Relaxed structures from a DFT study of the gas-phase ligand exchange RuOF4 + Al(CH3)3 → RuO(CH3)F3 + Al(CH3)2F

They can include metastable forms and fragments. Learned potentials proposed many of the starting structures.

The products' complex (1 Al, 3 C, 4 F, 9 H, 1 O and 1 Ru atoms, singlet), relaxed in ωB97X-D3(BJ):
19
pbc="F F F"
Ru 0.867 -1.701 -0.015
F 1.433 -0.968 -1.63
F 0.653 0.506 0.329
F 0.242 -1.608 1.736
F -0.962 -1.052 -0.539
O 1.07 -3.259 -0.24
Al -1.015 0.787 -0.21
C 2.717 -1.228 0.73
H 2.832 -1.818 1.647
H 3.433 -1.464 -0.066
H 2.67 -0.155 0.937
C -1.073 1.701 -1.923
H -0.873 2.781 -1.815
H -2.063 1.608 -2.404
H -0.323 1.294 -2.622
C -2.214 1.094 1.287
H -2.008 0.397 2.116
H -2.114 2.119 1.684
H -3.272 0.967 0.998
